Relaxed structures: R3c ZnSnO3(11-20) on F-43m GaN(110)

1 cell of ZnSnO3(11-20) on 3 of GaN(110), with [1-10-1] along [1-1-2]; the film is strained by +4.5% and −3.6% in the plane and −0.7% along its normal. The learned potential PET-MAD placed the film on the substrate, for up to three pairs of terminations. DFT then relaxed up to 6 Å on each side of the interface, with the rest of the substrate held and the rest of the film rigid, and the same atoms of each slab alone.

The strained slab of R3c ZnSnO3(11-20) alone (42 O, 14 Sn and 14 Zn atoms), relaxed in r2SCAN+rVV10:
70
Lattice="3.1795 4.4965 0 -6.359 4.4965 0 0 0 32" pbc="T T F"
O -3.261 3.838 7.133
O -0.367 3.109 7.438
O 2.682 4.046 7.381
Zn -1.366 1.325 7.992
Zn -4.958 3.713 7.982
Sn -1.727 4.554 8.128
Sn 1.529 2.676 8.281
O -0.114 5.771 8.77
O -3.114 6.089 8.8
O 0.179 1.436 9.262
O -1.875 3.665 9.927
O -4.696 3.678 9.975
O 1.54 3.705 9.973
Zn -3.275 5.337 10.733
Sn -0.078 6.795 10.675
Sn -0.024 0.097 10.802
Zn -0.168 3.087 10.8
O -1.52 1.468 11.498
O -4.954 5.827 11.668
O -1.589 5.889 11.72
O -3.173 3.629 12.344
O -3.406 8.141 12.545
O 0.061 3.663 12.638
Sn 1.543 2.329 13.392
Sn -1.636 4.577 13.374
Zn 1.514 5.324 13.404
Zn -1.666 7.573 13.364
O -3.113 5.913 14.132
O -0.227 5.891 14.219
O -0.009 1.433 14.411
O 1.585 3.679 14.973
O -1.816 3.645 15.161
O -4.708 3.663 15.254
Sn -0.046 0.081 15.99
Sn -3.226 2.329 16.007
Zn -0.076 3.077 15.98
Zn -3.255 5.324 16.019
O -1.524 1.417 16.747
O -4.997 5.891 16.834
O -1.598 5.929 17.026
O -3.185 3.679 17.589
O -3.406 8.141 17.776
O 0.061 3.663 17.869
Sn 1.543 2.329 18.622
Sn -1.636 4.577 18.605
Zn 1.514 5.324 18.634
Zn -1.666 7.573 18.595
O -3.113 5.913 19.362
O -0.227 5.891 19.449
O -0.009 1.433 19.641
O 1.586 3.677 20.207
O -1.815 3.639 20.393
O -4.704 3.679 20.491
Sn -3.207 2.338 21.233
Zn -0.069 3.054 21.204
Zn -3.289 5.315 21.209
Sn -0.074 0.065 21.265
O -1.541 1.404 21.999
O -5.005 5.893 21.995
O -1.619 5.942 22.12
O -3.168 3.693 22.895
O 0.018 3.582 23.112
O -3.425 8.127 23.094
Sn -1.552 4.709 23.741
Sn 1.559 2.214 23.821
Zn -1.648 7.468 23.854
Zn -1.558 1.241 24.024
O -2.994 5.989 24.549
O -0.236 5.974 24.577
O 0.139 1.39 24.872
